Relaxed point defects in AsV3Ag4Hg4O16 (P2)

Each is one defect in a periodic cell, named by the atoms that it adds and removes. Nearby atoms may have rearranged, and its site needn't be the most stable one. Unless it was free, the lattice is the bulk crystal's, which may come from another functional.

O in place of one As atom (Ag12As2Hg12O49V9, charge -3), loosely relaxed in r2SCAN:
84
Lattice="0 10.1509 0 -9.7652 0 5.8866 0.7936 0 11.773" pbc="T T T"
Ag -0.052 0.643 0.194
O -1.278 2.43 1.156
O -0.426 7.088 1.938
O -2.563 5.273 2.051
V -1.529 6.27 2.979
Ag -1.444 9.827 2.992
Hg -1.705 2.707 3.066
O -2.439 7.551 3.85
O -3.876 0.437 3.899
O -6.101 2.247 4.102
O -0.698 5.292 4.079
O -4.015 4.928 4.834
O -5.451 8.052 4.902
O -0.618 9.859 5.023
O -2.081 2.817 5.102
O -7.619 9.984 5.114
Hg -6.944 3.094 5.844
Ag -6.072 5.792 5.833
Ag -3.153 0.399 5.91
Hg 0.349 2.205 5.891
As -3.134 3.941 5.872
Hg -9.39 6.136 5.927
Hg -2.914 7.468 5.855
V -6.533 9 5.95
O -4.135 2.809 6.691
O -8.115 4.601 6.827
O -7.397 7.72 6.823
O -2.274 5.009 6.852
O -0.497 7.766 6.95
O -5.55 9.898 6.976
O -2.075 0.183 7.751
O -0.236 2.361 7.831
O -5.2 5.34 7.907
O -3.408 7.592 7.852
O -6.801 2.199 7.998
O -8.726 0.064 8.059
Ag -0.993 4.781 8.515
Hg -4.584 2.979 8.738
V -1.222 1.213 8.787
Ag -7.66 4.71 8.824
V -4.305 6.429 8.837
Hg -7.975 7.83 8.807
Ag -4.497 9.862 8.88
V -7.779 1.163 8.961
Hg -0.924 7.848 8.969
O -2.396 2.184 9.645
O -5.425 7.441 9.746
O -0.24 0.249 9.781
O -8.853 2.269 9.843
O -3.272 5.544 9.842
O -6.768 0.268 9.997
O 0.086 4.613 10.337
O 0.117 3.213 10.574
O -4.826 2.96 10.822
O -7.021 4.856 10.816
O -8.36 7.847 10.846
O -3.437 9.811 10.791
O -1.443 7.707 10.946
As -5.917 3.942 11.71
Hg -5.941 7.383 11.743
Hg -2.315 2.337 11.8
Ag -9.341 5.368 11.781
Ag -2.448 5.4 11.806
V -2.479 8.848 11.801
V -9.346 8.909 11.848
Ag -5.903 0.297 11.937
O -6.723 2.684 12.572
O -5.073 5.064 12.634
O -3.54 7.797 12.754
O -1.561 9.849 12.795
O -8.399 9.951 12.789
O -8.202 5.244 13.613
O -3.541 2.417 13.733
O -6.543 7.597 13.709
O -5.233 0.163 13.963
Hg -7.517 2.869 14.496
Ag -4.04 4.696 14.56
V -7.335 6.316 14.635
Hg -4.121 8.044 14.701
V -4.281 1.313 14.828
Ag -7.622 9.865 14.858
O -6.198 5.418 15.517
O -8.388 7.181 15.713
O -8.321 2.715 16.406

O in place of one As atom (Ag12As2Hg12O49V9, charge -5), loosely relaxed in r2SCAN:
84
Lattice="0 10.1509 0 -9.7652 0 5.8866 0.7936 0 11.773" pbc="T T T"
O -0.082 4.874 1.21
O -0.559 7.57 1.997
O -2.543 5.396 2.104
Hg -1.739 2.795 2.514
V -1.444 6.392 2.947
Hg -4.811 7.931 3.019
Ag -1.539 9.879 3.123
O -4.087 0.158 3.866
O -2.435 7.508 3.938
O -5.942 2.361 4.049
O -0.455 5.502 3.992
O -2.076 2.818 4.591
O -4.014 4.938 4.888
O -5.337 7.831 5.018
O -7.213 10.034 5.044
O -0.452 10.023 4.97
Hg 0.265 2.266 5.614
As -2.979 3.847 5.65
Ag -3.144 0.278 5.771
Hg -7.505 2.633 5.9
Ag -6.311 5.489 5.888
Hg -2.828 7.287 5.959
V -6.339 8.933 5.967
Ag 0.268 5.415 6.099
O -3.867 2.65 6.513
O -1.956 4.713 6.655
O -0.535 7.77 6.716
O -7.487 7.842 6.762
O -8.366 4.796 7.059
O -5.36 9.733 7.081
O -0.122 2.168 7.606
O -2.19 0.154 7.679
O -8.82 0.301 7.747
O -6.675 2.195 7.803
O -5.41 5.3 7.849
O -3.307 7.231 7.962
Hg -4.449 2.996 8.513
V -1.211 1.181 8.593
V -7.844 1.278 8.739
Hg -7.967 7.894 8.763
Hg -0.989 6.019 8.944
V -4.496 6.339 8.853
Ag -4.412 9.875 8.993
Ag -7.856 4.839 9.077
O -2.257 2.317 9.443
O -8.867 2.479 9.557
O -5.484 7.595 9.63
O -0.313 0.298 9.72
O -7.001 0.302 9.826
O -3.753 5.37 10.005
Ag -0.46 3.718 10.303
O -4.998 2.786 10.57
O -8.249 7.861 10.788
O -6.755 5.056 10.861
O -1.632 7.987 10.854
O -3.638 10.023 11.002
Hg -2.808 2.05 11.622
As -5.801 3.893 11.62
Hg 0.687 7.63 11.604
Ag 0.591 0.488 11.732
O 0.288 5.35 11.741
Ag -2.297 5.453 11.685
Hg -5.886 7.396 11.651
Ag -6.142 0.286 11.832
V -9.312 8.882 11.795
V -2.581 8.922 11.877
O -0.686 2.431 12.309
O -6.821 2.723 12.377
O -4.747 4.715 12.621
O -3.555 7.757 12.784
O -8.337 9.754 12.877
O -1.603 9.813 12.931
O -8.084 5.272 13.639
O -3.453 2.248 13.711
O -6.231 7.432 13.663
O -5.463 0.294 13.902
Hg -7.401 2.796 14.358
V -7.241 6.368 14.631
Ag -4.045 4.616 14.669
V -4.359 1.244 14.806
Ag -7.701 9.875 15.002
O -8.238 7.494 15.502
O -6.253 5.444 15.648
O -8.192 2.631 16.207

O in place of one As atom (Ag12As2Hg12O49V9, charge +2, atomic moments summing to 0.9 μB), loosely relaxed in r2SCAN:
84
Lattice="0 10.1509 0 -9.7652 0 5.8866 0.7936 0 11.773" pbc="T T T"
O -1.288 1.928 0.88
O -2.44 5.097 1.969
O -0.452 7.206 2.041
Hg -1.609 2.559 2.817
V -1.529 6.174 2.96
Ag -1.625 9.697 3.111
O -2.579 7.336 3.836
O -6.19 2.246 3.933
O -4.031 0.378 4.016
O -0.615 5.27 4.032
O -2.119 2.84 4.852
O -4.248 4.775 4.857
O -5.636 8.054 4.864
O -0.693 9.84 5.054
O -7.871 9.969 5.157
As -3.097 3.894 5.782
Ag -6.147 5.328 5.811
Hg -2.948 7.406 5.849
Hg -6.51 2.28 5.945
Hg 0.329 2.265 5.912
V -6.548 9.065 5.942
Ag -3.003 0.401 6.036
Hg -9.537 6.953 5.981
V 0.362 8.922 6.02
Ag -9.636 0.672 6.059
O -7.941 5.302 6.628
O -2.199 4.981 6.706
O -3.913 2.705 6.75
O -5.524 10.095 6.824
O -0.558 7.76 6.992
O -7.273 7.954 7.027
O -5.216 5.277 7.651
O -3.531 7.64 7.811
O -8.818 0.235 7.863
O -6.918 2.447 7.949
O -0.092 2.45 7.914
O -1.857 0.212 8.017
Ag -1.12 4.667 8.639
Ag -7.836 4.856 8.649
Hg -4.465 2.977 8.748
V -4.367 6.376 8.697
Ag -4.451 9.887 8.792
V -7.884 1.296 8.873
V -0.99 1.309 8.951
Hg -7.924 7.94 8.963
Hg -1.013 7.886 8.969
O -3.28 5.477 9.649
O -5.485 7.24 9.702
O -6.908 0.309 9.82
O -8.984 2.268 9.809
O -2.102 2.339 9.815
O 0.088 0.464 10.01
O 0.331 4.781 10.341
O -5.017 2.768 10.744
O -7.204 4.652 10.701
O -3.527 9.807 10.827
O -1.379 7.806 10.961
O -8.371 7.851 10.952
O 0.586 3.821 11.217
As -6.07 3.825 11.636
Ag -2.568 5.368 11.744
Hg -5.936 7.247 11.736
Ag -5.96 0.315 11.8
Hg -2.673 2.139 11.807
V -2.592 8.785 11.831
Ag -9.36 5.402 11.863
O -5.142 4.956 12.484
O -6.825 2.656 12.654
O -3.608 7.611 12.694
O -8.456 9.989 12.819
O -1.846 9.708 12.998
O -3.391 2.349 13.747
O -8.183 5.323 13.727
O -6.479 7.531 13.737
O -5.192 0.102 13.86
Ag -4.004 4.69 14.408
Hg -7.503 3.097 14.639
V -7.253 6.33 14.735
Hg -4.119 7.952 14.691
V -4.276 1.221 14.773
Ag -7.456 9.856 14.759
O -6.067 5.387 15.642
O -8.254 7.295 15.752
O -8.194 2.904 16.669

O in place of one As atom (Ag12As2Hg12O49V9, charge -2, atomic moments summing to 0.9 μB), loosely relaxed in r2SCAN:
84
Lattice="0 10.1509 0 -9.7652 0 5.8866 0.7936 0 11.773" pbc="T T T"
Ag -0.012 0.624 0.019
O -1.118 2.379 1.121
O -2.463 5.354 1.991
O -0.558 7.545 1.97
Ag -1.39 9.869 2.842
V -1.455 6.346 2.911
Hg -4.882 7.974 2.945
V -4.89 1.227 2.988
Hg -1.632 2.722 3.013
Ag -4.894 4.603 2.966
O -3.729 0.198 3.744
O -0.377 5.373 3.813
O -2.438 7.399 3.909
O -5.629 2.293 4.109
O -5.377 7.841 4.929
O -0.528 9.929 4.893
O -2.062 2.776 5.037
O -3.949 4.927 4.97
O -7.447 9.811 5.091
Ag -3.057 0.322 5.791
Hg -6.955 2.296 5.938
As -3.031 3.882 5.935
Ag -6.455 5.326 5.917
Hg -3.018 7.243 5.874
V 0.397 8.92 5.882
V -6.382 8.857 5.968
O -8.963 5.163 6.579
O -4.024 2.766 6.784
O -0.634 7.806 6.799
O -2.03 4.828 6.916
O -7.309 7.667 6.907
O -5.415 9.868 6.912
O -2.122 0.236 7.74
O -0.098 2.31 7.828
O -5.541 5.314 7.901
O -3.562 7.394 7.853
O -8.691 0.161 7.972
O -6.702 2.259 8.034
V -1.143 1.202 8.733
Ag -8.033 4.586 8.705
Hg -4.439 2.946 8.821
V -4.519 6.303 8.836
Hg -1.13 7.874 8.775
Ag -4.488 9.87 8.845
V -7.772 1.196 8.946
Ag -0.925 4.594 8.91
Hg -7.879 7.863 8.859
O -0.232 0.162 9.71
O -2.151 2.309 9.651
O -8.819 2.349 9.796
O -3.511 5.319 9.783
O -5.44 7.454 9.795
O -6.841 0.239 9.984
O -6.858 4.852 10.705
O -1.699 7.709 10.727
O -8.358 7.795 10.84
O -3.57 9.927 10.789
O -4.874 2.773 10.86
O -0.176 5.183 11.019
As -5.88 3.894 11.694
O 0.748 4.393 11.698
Ag -9.343 5.389 11.748
V -2.606 8.877 11.702
Hg -9.357 2.258 11.752
Hg -2.212 2.266 11.772
Ag -2.567 5.335 11.773
Hg -5.969 7.268 11.776
Hg 0.775 7.529 11.75
Ag -5.91 0.32 11.931
O -6.866 2.778 12.561
O -1.541 9.805 12.605
O -4.972 4.917 12.693
O -3.607 7.847 12.73
O -8.419 9.888 12.771
O -3.35 2.3 13.632
O -8.532 5.352 13.792
O -6.497 7.385 13.756
O -5.259 0.212 13.987
Hg -7.291 2.728 14.578
V -7.5 6.331 14.733
Ag -7.59 9.868 14.844
O -8.442 7.517 15.646
O -6.51 5.348 15.689
O -7.869 2.362 16.449

O in place of one As atom (Ag12As2Hg12O49V9, charge -4, atomic moments summing to 0.9 μB), loosely relaxed in r2SCAN:
84
Lattice="0 10.1509 0 -9.7652 0 5.8866 0.7936 0 11.773" pbc="T T T"
O 0.04 4.84 1.081
O -0.548 7.57 1.922
O -2.501 5.416 2.067
Hg -1.748 2.837 2.519
V -1.456 6.45 2.928
Hg -4.847 7.945 3.019
Ag -1.549 9.92 3.116
O -4.065 0.166 3.875
O -0.423 5.537 3.905
O -2.429 7.539 3.934
O -5.934 2.355 4.045
O -2.048 2.832 4.596
O -3.964 4.96 4.859
O -5.338 7.815 5.021
O -7.235 9.997 5.05
O -0.502 9.97 5.008
Hg 0.284 2.22 5.605
As -2.939 3.877 5.65
Ag -3.15 0.313 5.797
Ag -6.241 5.472 5.842
Hg -7.48 2.5 5.865
Ag 0.338 5.399 5.992
Hg -2.823 7.323 5.965
V -6.343 8.91 5.978
O -3.832 2.699 6.535
O -1.902 4.756 6.63
O -7.468 7.819 6.808
O -0.54 7.752 6.81
O -8.291 4.705 6.962
O -5.36 9.73 7.066
O -0.114 2.139 7.596
O -2.248 0.215 7.741
O -8.826 0.276 7.759
O -6.667 2.147 7.785
O -5.411 5.333 7.845
O -3.283 7.233 7.981
Hg -4.423 3.009 8.529
V -1.196 1.197 8.625
V -7.84 1.252 8.741
Hg -7.948 7.912 8.804
Hg -1.03 6.01 8.889
V -4.493 6.349 8.862
Ag -7.815 4.797 9.017
Ag -4.414 9.872 8.979
O -2.156 2.392 9.511
O -8.856 2.47 9.548
O -0.316 0.264 9.725
O -5.486 7.581 9.664
O -7.012 0.279 9.841
O -3.759 5.348 9.994
Ag -0.51 3.826 10.399
O -5.014 2.784 10.565
O -8.299 7.817 10.813
O -6.794 5.037 10.854
O -1.645 7.896 10.875
O -3.605 10.001 10.974
Hg -2.834 2.021 11.634
As -5.828 3.885 11.617
Hg 0.716 7.755 11.622
Ag 0.567 0.556 11.747
O 0.411 5.36 11.67
Ag -2.424 5.48 11.742
Hg -5.92 7.386 11.686
Ag -6.133 0.274 11.836
V -9.341 8.854 11.835
V -2.57 8.899 11.863
O -0.696 2.509 12.309
O -6.835 2.715 12.388
O -4.803 4.732 12.63
O -3.586 7.777 12.79
O -8.343 9.75 12.87
O -1.578 9.801 12.898
O -3.44 2.253 13.714
O -8.149 5.287 13.652
O -6.302 7.436 13.7
O -5.439 0.276 13.899
Hg -7.435 2.796 14.374
Ag -4.075 4.589 14.677
V -7.308 6.365 14.66
V -4.346 1.235 14.807
Ag -7.7 9.886 14.988
O -8.329 7.482 15.549
O -6.298 5.426 15.633
O -8.223 2.635 16.219

Ag in place of one O atom (Ag13As3Hg12O47V9, charge +1), loosely relaxed in r2SCAN:
84
Lattice="0 10.1509 0 -9.7652 0 5.8866 0.7936 0 11.773" pbc="T T T"
O -0.854 2.767 0.956
O -2.53 5.375 1.789
O -0.608 7.488 1.873
Ag -1.472 9.808 2.727
V -1.573 6.336 2.787
Ag -4.823 4.717 3.008
V -4.741 1.251 3.14
Hg -1.455 3.164 3.054
O -0.593 5.286 3.75
O -2.58 7.369 3.776
O -5.83 2.338 4.025
O -3.848 0.327 4.234
O -7.469 9.877 4.783
O -0.714 9.881 4.757
O -5.46 7.835 4.878
O -3.918 4.784 5.01
Ag -1.952 1.5 5.114
Ag -6.424 5.396 5.732
As -2.878 3.71 5.847
Hg -3.048 7.1 5.772
V -6.525 8.908 5.78
V 0.293 8.934 5.774
As -9.717 3.894 5.905
Ag -9.663 0.419 6
Hg -6.328 2.285 6.038
O -7.537 7.816 6.712
O -0.665 7.808 6.718
O -1.865 4.725 6.764
O -8.791 4.951 6.843
Ag -3.502 10.074 6.782
O -3.885 2.713 6.903
O -5.669 9.945 6.858
O -1.653 0.286 7.733
O -5.602 5.392 7.739
O -3.56 7.393 7.755
O -8.767 0.269 8.006
O -6.811 2.375 8.051
O 0.182 2.442 8.08
V -4.591 6.323 8.712
Hg -8.005 7.899 8.712
Hg -1.18 7.91 8.709
Ag -7.813 4.729 8.831
Ag -1.049 4.694 8.795
V -0.884 1.266 8.9
Hg -4.329 2.944 8.929
V -7.881 1.326 8.986
Ag -5.012 9.79 9.05
O -3.631 5.274 9.651
O -5.557 7.455 9.677
O 0.042 0.262 9.876
O -2.022 2.207 9.861
O -8.966 2.441 9.88
O -6.99 0.411 10.089
O -8.47 7.833 10.71
O -1.699 7.824 10.69
O -6.804 4.838 10.823
O -0.136 4.843 10.79
O -3.687 9.898 10.777
O -4.877 2.723 10.954
Ag -9.338 5.438 11.569
Ag -2.596 5.383 11.565
Hg 0.69 7.272 11.636
Hg -6.025 7.305 11.677
V -2.668 8.915 11.691
As -5.828 3.884 11.814
Hg -2.443 2.194 11.908
Hg -9.132 2.412 11.949
Ag -5.944 0.39 12.041
O -8.509 9.943 12.612
O -1.667 9.946 12.609
O -3.606 7.806 12.676
O -6.778 2.784 12.767
O -4.872 4.893 12.764
O -8.469 5.393 13.558
O -6.537 7.515 13.656
O -4.835 0.215 13.913
O -2.874 2.315 13.96
V -7.539 6.373 14.567
Ag -7.52 9.842 14.554
Hg -4.166 7.91 14.653
Hg -7.263 3.043 14.819
O -6.56 5.365 15.539
O -8.567 7.425 15.521
O -7.913 2.783 16.816

Ag in place of one O atom (Ag13As3Hg12O47V9, charge +3), loosely relaxed in r2SCAN:
84
Lattice="0 10.1509 0 -9.7652 0 5.8866 0.7936 0 11.773" pbc="T T T"
O -0.738 2.583 0.925
O -0.597 7.353 1.937
O -2.477 5.2 2.059
Hg -1.566 3.016 2.86
V -1.542 6.287 2.994
Ag -1.693 9.968 2.997
Hg -4.899 7.944 3.106
O -5.915 2.25 3.841
O -3.792 0.258 3.888
O -2.539 7.398 3.927
O -0.515 5.372 3.964
O -0.388 9.717 4.631
O -4.091 4.834 4.85
O -2.085 2.785 4.898
O -7.727 9.807 5.002
O -5.502 7.988 5.097
Hg 0.365 2.145 5.814
Hg -6.334 2.275 5.838
As -3.039 3.919 5.796
Ag -3.102 0.395 5.916
Ag -6.256 5.459 5.939
Hg -2.946 7.354 5.944
Ag 0.387 5.308 5.973
V -6.613 8.962 6.007
O -3.952 2.778 6.749
O -8.798 4.849 6.772
O -2.105 4.95 6.753
O -0.629 8.009 6.889
O -5.769 10.089 6.955
O -7.529 7.852 7.066
O -2.207 0.334 7.849
O -7.005 2.372 7.804
O -0.108 2.359 7.794
O -5.376 5.396 7.926
O -3.484 7.579 7.924
Ag -9.162 9.23 7.944
V -7.82 1.183 8.744
Ag -7.863 4.492 8.681
Ag -1.064 4.714 8.73
V -1.145 1.291 8.766
Hg -4.409 3.038 8.767
Ag -4.417 9.859 8.798
V -4.354 6.382 8.877
Hg -1.084 8.045 8.896
Hg -7.599 7.207 9.118
O -6.803 0.312 9.703
O -0.179 0.264 9.691
O -8.954 2.064 9.676
O -2.106 2.381 9.767
O -3.316 5.39 9.766
O -5.358 7.389 9.938
O -5.038 2.76 10.732
O -7.157 4.679 10.701
O -0.28 4.73 10.842
O -1.605 7.888 10.889
O -3.651 9.845 10.949
O -8.301 7.54 11.063
As -6.047 3.828 11.648
Ag -5.917 0.363 11.748
Hg -2.608 2.259 11.739
Hg 0.685 7.042 11.713
V -9.284 8.84 11.721
Ag -2.602 5.399 11.842
Hg -5.811 7.312 11.95
V -2.583 8.936 11.897
O -6.863 2.63 12.596
O -5.129 4.902 12.575
O -8.296 9.939 12.561
O -1.606 10.033 12.808
O -3.436 7.782 12.915
O -3.103 2.365 13.723
O -8.273 5.225 13.744
O -4.987 0.177 13.762
O -6.43 7.501 13.9
Hg -7.475 2.955 14.59
Ag -4.157 4.692 14.576
Ag -7.473 9.785 14.613
V -4.05 1.221 14.689
V -7.41 6.293 14.755
O -8.544 7.306 15.634
O -6.43 5.367 15.777
O -7.968 2.762 16.633
Ag -8.836 0.619 17.555
As -8.945 3.806 17.603

Ag in place of one O atom (Ag13As3Hg12O47V9, charge -1), loosely relaxed in r2SCAN:
84
Lattice="0 10.1509 0 -9.7652 0 5.8866 0.7936 0 11.773" pbc="T T T"
O -2.356 5.29 1.807
O -0.615 7.589 1.878
Hg -1.228 2.842 2.617
Ag -1.333 9.967 2.711
V -1.486 6.347 2.809
Ag -4.762 4.635 3.022
V -4.875 1.168 3.071
O -0.422 5.45 3.788
O -2.578 7.279 3.804
O -5.864 2.297 3.986
O -3.827 0.319 4.11
Ag -1.969 1.653 4.81
O -5.451 7.835 4.909
O -0.782 9.849 4.946
O -7.48 9.889 4.945
O -4.063 4.755 5.082
Ag 0.348 5.429 5.811
Hg -3.069 6.992 5.817
As -2.947 3.691 5.888
Ag -6.416 5.368 5.856
V -6.491 8.883 5.861
V 0.275 8.912 5.873
Hg -6.284 2.26 6.001
Ag -9.666 0.575 6.097
Ag -3.348 10.142 6.467
O -8.888 4.942 6.81
O -0.644 7.683 6.752
O -7.463 7.754 6.796
O -2.156 4.871 6.88
O -5.571 9.899 6.886
O -3.966 2.687 6.959
O -3.632 7.414 7.804
O -1.718 0.07 7.913
O -5.649 5.362 7.909
O -6.744 2.335 8.007
O -0.023 2.428 7.988
O -8.706 0.253 8.083
Ag -1.109 4.731 8.743
Hg -1.198 7.811 8.728
V -4.615 6.36 8.807
Hg -7.999 7.912 8.77
V -0.952 1.218 8.908
Hg -4.432 3.02 8.939
Ag -7.925 4.706 8.852
Ag -4.704 9.798 8.906
V -7.698 1.267 9.018
O -5.569 7.519 9.731
O -2.147 2.164 9.774
O -3.64 5.377 9.801
O -6.753 0.289 10.019
O 0.071 0.389 9.953
O -8.574 2.429 9.99
O 0.185 5.098 10.422
O -1.681 7.79 10.72
O -8.441 7.906 10.764
O -3.731 9.83 10.817
O -6.831 4.939 10.863
O -4.95 2.793 10.95
Ag -2.584 5.364 11.686
Hg -6.05 7.345 11.722
Hg 0.719 7.407 11.656
V -2.68 8.854 11.711
Hg -2.58 2.128 11.805
As -5.881 3.941 11.831
Hg -9.242 2.345 11.911
Ag -5.974 0.321 12.046
O -0.237 2.869 12.065
O -1.715 9.904 12.61
O -6.838 2.782 12.708
O -3.592 7.723 12.707
O -8.534 9.939 12.715
O -4.926 4.892 12.839
O -8.411 5.39 13.616
O -6.517 7.497 13.71
O -3.234 2.221 13.753
O -5.057 0.055 13.998
Hg -7.279 3.042 14.707
V -7.529 6.402 14.654
Hg -4.139 7.835 14.688
Ag -7.557 9.864 14.69
O -8.505 7.582 15.548
O -6.519 5.455 15.631
O -7.703 2.937 16.709
As -8.88 4.013 17.406

Ag in place of one O atom (Ag13As3Hg12O47V9, charge -3), loosely relaxed in r2SCAN:
84
Lattice="0 10.1509 0 -9.7652 0 5.8866 0.7936 0 11.773" pbc="T T T"
Ag -0.09 0.146 0.062
O -0.832 2.46 0.548
O -2.596 5.41 1.942
O -0.573 7.43 2.139
O -3.477 2.165 2.157
V -4.702 1.174 2.933
Ag -4.739 4.627 2.926
Ag -1.435 9.707 2.918
V -1.678 6.344 2.981
Hg -0.759 2.34 3.339
O -5.745 2.306 3.81
O -2.699 7.525 3.838
O -3.962 0.094 4
O -0.91 5.361 4.123
O -2.488 2.73 4.766
O -5.408 7.906 4.924
O -7.419 9.978 4.912
O -4.138 5.006 4.957
O -0.675 9.917 4.974
Ag -6.342 5.688 5.729
Hg -6.322 2.019 5.787
As -3.169 3.892 5.773
Ag -2.93 0.433 5.878
Hg -2.98 7.487 5.856
V -6.451 8.946 5.903
Hg -9.734 7.262 6.041
Ag 0.031 5.69 6.167
Hg 0.338 2.573 6.357
O -4.149 2.826 6.757
O -2.228 4.845 6.799
O -9.316 4.944 6.843
O -7.398 7.844 6.755
O -0.438 7.876 6.94
O -5.47 9.922 6.939
O -5.279 5.501 7.644
O -1.836 0.498 7.722
O -7.019 2.201 7.773
O -8.725 10.075 7.805
Ag -7.318 4.39 7.926
O -3.282 7.559 7.872
Ag -1.081 4.335 8.552
V -8.166 1.223 8.685
V -4.309 6.375 8.72
O 0.225 2.126 8.767
Hg -4.426 2.936 8.798
Hg -1.015 7.842 8.927
Ag -4.6 9.838 8.863
V -1.111 1.126 9.109
Hg -8.004 6.706 9.078
O -3.428 5.229 9.606
O -5.261 7.412 9.728
O -2.319 2.2 9.866
O -7.454 0.755 10.1
O -0.547 9.995 10.096
Ag -8.609 4.074 10.208
O -0.257 4.668 10.527
O -5.041 2.587 10.744
O -3.623 9.791 10.746
O -1.739 7.565 10.87
O -8.23 8.231 10.911
O -6.605 4.933 11.044
As 0.71 3.796 11.607
Ag -2.335 5.257 11.573
Hg -6.092 7.314 11.66
V -2.706 8.76 11.742
Ag -6.053 0.35 11.758
As -5.654 3.785 11.819
Hg -2.483 2.178 11.907
V -9.324 9.114 11.866
O -4.38 4.543 12.606
O -3.797 7.738 12.675
O -6.533 2.702 12.814
O -1.752 9.689 12.781
O -8.472 0.075 12.856
O -4.85 0.266 13.63
O -6.665 7.661 13.667
O -8.356 5.375 13.777
Hg -7.263 3.117 14.714
V -7.454 6.477 14.692
Hg -4.21 7.932 14.68
Ag -7.496 10.037 14.738
O -6.266 5.554 15.478
O -8.456 7.408 15.793
O -7.614 3.166 16.771

Ag in place of one O atom (Ag13As3Hg12O47V9, charge +2, atomic moments summing to 0.8 μB), relaxed in r2SCAN:
84
Lattice="0 10.1509 0 -9.7652 0 5.8866 0.7936 0 11.773" pbc="T T T"
O -0.795 2.618 0.917
O -2.436 5.243 2.05
O -0.551 7.418 1.96
Hg -1.555 3.001 2.866
V -1.499 6.318 2.987
Hg -4.891 7.928 3.048
Ag -1.864 9.977 3.149
O -6.04 2.289 3.828
O -0.481 5.385 3.947
O -2.503 7.421 3.924
O -3.989 0.294 3.959
O -0.498 9.762 4.807
O -2.066 2.781 4.892
O -4.054 4.84 4.851
O -5.413 7.967 5.039
O -7.655 9.783 5.026
Hg 0.361 2.143 5.833
Hg -6.385 2.281 5.838
As -3.023 3.909 5.8
Ag -3.15 0.384 5.935
Ag -6.284 5.416 5.936
Hg -2.934 7.34 5.935
V -6.533 8.905 5.988
O -3.932 2.758 6.737
O -8.819 4.863 6.769
O -2.077 4.927 6.757
O -0.561 7.863 6.913
O -7.382 7.683 6.961
O -5.713 10.013 6.973
O -2.167 0.29 7.821
O -0.122 2.349 7.814
O -6.911 2.413 7.829
O -5.336 5.334 7.902
O -3.474 7.546 7.913
Ag -9.283 9.411 7.957
Ag -7.857 4.603 8.703
Ag -1.061 4.696 8.738
V -7.775 1.243 8.777
V -1.14 1.245 8.769
Hg -4.407 3.018 8.76
Ag -4.403 9.828 8.805
V -4.352 6.342 8.859
Hg -1.064 7.958 8.904
Hg -7.624 7.476 9.02
O -0.166 0.203 9.669
O -6.815 0.269 9.712
O -8.927 2.115 9.707
O -2.109 2.313 9.785
O -3.313 5.365 9.766
O -5.371 7.353 9.891
O -5.035 2.75 10.735
O -7.104 4.732 10.723
O -0.308 4.782 10.847
O -1.559 7.869 10.902
O -3.603 9.851 10.901
O -8.283 7.645 10.965
Ag -5.948 0.332 11.738
As -6.032 3.825 11.655
As 0.775 3.841 11.721
Hg 0.762 7.108 11.748
Hg -2.63 2.223 11.76
Ag -9.352 5.337 11.837
Ag -2.594 5.398 11.841
V -9.305 8.845 11.768
Hg -5.84 7.262 11.897
V -2.568 8.929 11.875
O -6.872 2.635 12.59
O -5.101 4.877 12.594
O -8.335 9.932 12.638
O -1.627 9.998 12.829
O -3.483 7.778 12.857
O -5.06 0.191 13.745
O -3.145 2.358 13.743
O -8.309 5.223 13.758
O -6.448 7.478 13.85
Hg -7.51 2.979 14.582
Ag -4.118 4.702 14.585
V -4.156 1.249 14.689
V -7.403 6.288 14.741
Ag -7.471 9.776 14.658
O -6.402 5.357 15.736
O -8.492 7.314 15.657
O -8.038 2.788 16.626
Ag -8.814 0.636 17.478

Ag in place of one O atom (Ag13As3Hg12O47V9, charge -2, atomic moments summing to 0.8 μB), loosely relaxed in r2SCAN:
84
Lattice="0 10.1509 0 -9.7652 0 5.8866 0.7936 0 11.773" pbc="T T T"
O -0.871 2.613 0.944
O -2.607 5.381 1.965
O -0.631 7.417 2.09
O -3.573 2.255 2.177
Ag -1.461 9.711 2.864
V -4.747 1.205 2.955
Ag -4.75 4.609 3.01
V -1.696 6.343 2.987
Hg -0.861 2.366 3.363
O -5.822 2.303 3.846
O -2.705 7.509 3.869
O -3.963 0.103 3.966
O -0.871 5.351 4.095
O -2.474 2.618 4.931
O -5.459 7.839 4.91
O -0.666 9.87 4.893
O -7.414 9.964 4.858
O -4.017 4.97 4.999
Ag -6.264 5.643 5.659
Hg -6.336 2.047 5.823
Ag -2.964 0.355 5.876
As -3.122 3.851 5.89
Hg -2.991 7.462 5.891
V -6.464 8.949 5.872
Hg -9.715 7.239 6.013
Ag 0.084 5.671 6.084
O -8.99 4.937 6.672
O -2.078 4.777 6.833
O -7.451 7.935 6.778
O -4.167 2.872 6.889
O -0.462 7.865 6.903
O -5.456 9.945 6.866
O -5.195 5.598 7.609
O -8.828 0.056 7.84
O -1.997 0.327 7.791
O -6.975 2.199 7.806
Ag -7.099 4.403 7.947
O -3.253 7.593 7.916
O -0.027 2.338 8.2
Ag -1.084 4.554 8.731
V -8.114 1.245 8.758
V -4.297 6.438 8.767
Ag -4.561 9.871 8.796
V -1.094 1.19 8.931
Hg -4.378 2.962 8.948
Hg -0.977 7.937 8.905
Hg -7.977 6.719 8.995
O -3.438 5.275 9.667
O -5.304 7.448 9.758
O -0.193 0.067 9.854
O -2.214 2.18 9.888
Ag -8.626 4.081 10.026
O -7.297 0.618 10.065
O -3.602 9.818 10.707
O -0.411 4.595 10.762
O -6.678 4.868 10.947
O -1.643 7.711 10.862
O -8.235 8.145 10.909
O -4.898 2.671 10.95
Ag -5.952 0.352 11.743
As 0.693 3.764 11.727
Ag -2.537 5.366 11.679
Hg -6.041 7.286 11.7
V -2.659 8.854 11.733
Ag 0.765 0.269 11.784
V -9.333 9.057 11.811
Hg -2.414 2.199 11.932
Hg -9.227 2.256 11.902
As -5.751 3.838 11.901
O -3.692 7.806 12.692
O -1.688 9.866 12.698
O -8.477 0.041 12.794
O -6.682 2.727 12.826
O -4.697 4.809 12.775
O -4.872 0.287 13.637
O -8.443 5.323 13.723
O -6.58 7.496 13.712
V -7.491 6.344 14.684
Hg -4.195 7.94 14.684
Ag -7.457 9.943 14.662
Hg -7.403 2.974 14.767
O -6.468 5.308 15.553
O -8.469 7.335 15.747
O -7.983 2.722 16.749
